Relaxed surfaces of AuSb2 (Pa-3)

Miller indices refer to the conventional cell with roughly a = 6.7 Å. A slab's termination, or an adsorbate's site, needn't be the most stable one. Unless it was free, the lattice is the bulk crystal's, which may come from another functional.

A (100) slab (8 Au and 16 Sb atoms), relaxed in r2SCAN+rVV10:
24
Lattice="6.6992 0 0 0 6.6992 0 0 0 25.992" pbc="T T F"
Sb 2.426 2.225 7.137
Sb 0.924 5.574 7.137
Au 0.051 3.161 8.132
Au 3.298 6.511 8.132
Sb 5.894 0.622 8.629
Sb 4.155 3.971 8.629
Sb 2.437 1.085 10.515
Sb 0.913 4.434 10.515
Au 6.646 0.199 11.346
Au 3.403 3.549 11.346
Sb 5.931 2.751 12.121
Sb 4.118 6.101 12.121
Sb 2.581 2.751 13.871
Sb 0.769 6.101 13.871
Au 3.296 0.199 14.646
Au 0.054 3.549 14.646
Sb 5.786 1.085 15.477
Sb 4.263 4.434 15.477
Sb 2.545 0.622 17.363
Sb 0.805 3.971 17.363
Au 3.401 3.161 17.86
Au 6.648 6.511 17.86
Sb 5.776 2.225 18.855
Sb 4.273 5.574 18.855
